Relaxed crystal structures

Pd8Au (I4/mmm), relaxed in r2SCAN:
{"group": "I4/mmm", "cell": {"a": 8.349, "c": 3.934}, "sites": [["Au", "2a", 0, 0, 0], ["Pd", "8h", 0.3318, 0.3318, 0], ["Pd", "8i", 0.3349, 0, 0]]}
